Relaxed surfaces of MnGe (P6/mmm)

Miller indices refer to the conventional cell with roughly a = 5.2 Å, c = 4.1 Å. A slab's termination, or an adsorbate's site, needn't be the most stable one. Unless it was free, the lattice is the bulk crystal's, which may come from another functional.

A (0001) slab (9 Ge and 9 Mn atoms, net moment 22.4 μB), relaxed in r2SCAN with the first 6 atoms held:
18
Lattice="5.0743 0 0 -2.5371 4.3944 0 0 0 24.5158" pbc="T T F"
Ge 0 0 11.234
Mn 2.537 0 11.234
Mn -1.269 2.197 11.234
Mn 1.269 2.197 11.234
Ge 2.537 1.465 13.281
Ge 0 2.93 13.281
Ge 0 0 6.726
Mn 2.537 0 7.09
Mn -1.269 2.197 7.09
Mn 1.269 2.197 7.09
Ge 2.537 1.465 9.222
Ge 0 2.93 9.222
Mn 2.537 0 15.31
Mn -1.269 2.197 15.31
Mn 1.269 2.197 15.31
Ge 0 0 15.377
Ge 2.537 1.465 17.382
Ge 0 2.93 17.382

A (10-10) slab (9 Ge and 9 Mn atoms, net moment 22.6 μB), relaxed in r2SCAN with the first 6 atoms held:
18
Lattice="4.0943 0 0 0 5.0743 0 0 0 25.9985" pbc="T T F"
Ge 2.047 0 11.534
Mn 0 1.269 12.267
Mn 0 3.806 12.267
Ge 2.047 2.537 12.999
Ge 0 0 14.464
Mn 0 2.537 14.464
Ge 2.047 2.537 7.2
Mn 0 1.311 7.84
Mn 0 3.763 7.84
Ge 2.047 0 8.51
Mn 0 0 10.06
Ge 0 2.537 10.096
Ge 2.047 2.537 15.957
Mn 0 1.265 16.642
Mn 0 3.81 16.642
Ge 2.047 0 17.468
Ge 0 2.537 18.774
Mn 0 0 18.957

A (10-13) slab (24 Ge and 24 Mn atoms, net moment 63.2 μB), relaxed in r2SCAN:
48
Lattice="5.0743 0 0 2.5371 13.8045 0 0 0 24.7069" pbc="T T F"
Ge 5.123 9.209 7.159
Ge 5.122 3.338 7.611
Mn 2.585 9.737 7.59
Ge 2.585 2.123 8.022
Mn 3.818 7.469 8.387
Mn 6.427 7.469 8.387
Ge 5.122 13.433 8.71
Ge 2.585 5.311 8.941
Mn 5.123 10.968 8.959
Mn 5.122 5.379 9.102
Ge 2.586 11.634 9.22
Mn 1.306 3.331 9.841
Mn 3.864 3.331 9.841
Ge 2.585 8.796 10.187
Ge 5.122 1.238 10.427
Mn 2.585 1.27 10.488
Ge 5.122 7.376 10.645
Mn 3.859 12.905 10.934
Mn 6.386 12.905 10.934
Ge 5.122 4.622 11.57
Mn 2.585 10.816 11.651
Ge 5.123 10.835 11.686
Ge 2.585 3.3 11.969
Mn 3.854 8.724 12.354
Mn 6.391 8.724 12.353
Ge 2.585 0.344 12.737
Ge 2.585 6.613 13.021
Mn 5.123 6.632 13.056
Ge 2.585 12.826 13.137
Mn 1.322 4.543 13.773
Mn 3.849 4.543 13.773
Ge 2.585 10.071 14.062
Mn 2.585 2.373 14.219
Ge 5.122 2.405 14.28
Ge 5.122 8.652 14.52
Mn 1.306 0.312 14.866
Mn 3.864 0.312 14.866
Ge 5.123 5.813 15.486
Mn 2.585 12.068 15.605
Mn 2.586 6.48 15.748
Ge 5.122 12.136 15.766
Ge 2.585 4.015 15.997
Mn 3.89 9.979 16.32
Mn 6.355 9.979 16.32
Ge 2.585 1.52 16.685
Ge 5.122 0.305 17.096
Mn 5.122 7.71 17.117
Ge 2.585 8.238 17.548

A (20-21) slab (18 Ge and 18 Mn atoms, net moment 45.8 μB), relaxed in r2SCAN:
36
Lattice="5.0743 0 0 2.5371 9.2933 0 0 0 24.6056" pbc="T T F"
Ge 5.075 0.362 7.213
Mn 2.538 7.21 7.264
Ge 5.075 7.038 7.414
Mn 1.288 2.518 7.481
Mn 3.787 2.518 7.481
Ge 2.538 4.702 7.757
Ge 5.074 4.062 9.074
Ge 2.537 1.485 9.44
Mn 5.075 1.532 9.445
Mn 3.794 6.187 9.385
Mn 6.356 6.188 9.385
Ge 2.538 8.344 9.697
Ge 5.074 7.641 10.995
Ge 2.537 5.155 11.336
Mn 5.075 5.167 11.315
Mn 1.266 0.477 11.371
Mn 3.809 0.478 11.371
Ge 5.075 2.647 11.656
Ge 2.536 1.942 12.949
Mn 1.271 4.112 13.234
Mn 3.803 4.112 13.234
Ge 2.537 8.728 13.27
Mn 5.074 8.715 13.29
Ge 5.074 6.241 13.61
Ge 2.536 5.539 14.908
Mn 2.536 3.057 15.161
Ge 5.074 3.104 15.166
Mn 3.793 7.695 15.221
Mn 6.355 7.695 15.221
Ge 2.537 0.527 15.532
Ge 2.536 9.18 16.849
Mn 1.249 2.071 17.124
Mn 3.825 2.071 17.124
Ge 5.074 6.844 17.192
Mn 2.537 6.673 17.342
Ge 2.537 4.227 17.392

A (30-31) slab (24 Ge and 24 Mn atoms, net moment 68.8 μB), relaxed in r2SCAN:
48
Lattice="5.0743 0 0 2.5371 13.0454 0 0 0 25.3136" pbc="T T F"
Ge 3.987 0.878 7.576
Mn 2.6 11.67 7.666
Ge 5.143 11.673 7.808
Ge 5.165 5.023 7.959
Ge 2.657 9.292 8.349
Mn 2.625 4.622 8.389
Mn 1.398 7.117 8.396
Mn 3.874 7.103 8.401
Mn 5.152 2.719 9.051
Ge 2.605 2.204 9.209
Ge 5.154 8.721 9.843
Ge 0.099 0.033 9.857
Mn 3.895 10.903 9.907
Mn 6.439 10.859 9.867
Mn 5.185 6.143 10.507
Ge 2.644 6.209 10.541
Mn 1.37 1.601 11.313
Mn 3.917 1.654 11.307
Ge 5.22 12.515 11.322
Ge 5.207 3.783 11.371
Ge 2.651 10.099 11.932
Mn 5.189 10.073 11.924
Ge 5.178 7.668 12.617
Ge 2.638 3.312 12.697
Mn 1.387 5.496 12.657
Mn 3.924 5.483 12.656
Mn 2.653 0.906 13.39
Ge 5.188 0.88 13.382
Ge 2.668 7.196 13.943
Mn 6.455 9.326 14.005
Mn 3.907 9.377 14.001
Ge 5.222 11.51 13.992
Mn 2.648 4.836 14.806
Ge 5.182 4.77 14.772
Mn 1.359 0.075 15.407
Mn 3.903 0.121 15.447
Ge 2.618 2.258 15.472
Ge 2.636 10.946 15.457
Ge 5.145 8.776 16.104
Mn 2.618 8.261 16.263
Mn 1.338 3.877 16.913
Mn 3.936 3.863 16.917
Mn 5.164 6.358 16.924
Ge 5.195 1.688 16.964
Ge 2.629 5.957 17.354
Ge 5.145 12.35 17.505
Mn 2.602 12.354 17.648
Ge 6.526 10.1 17.739
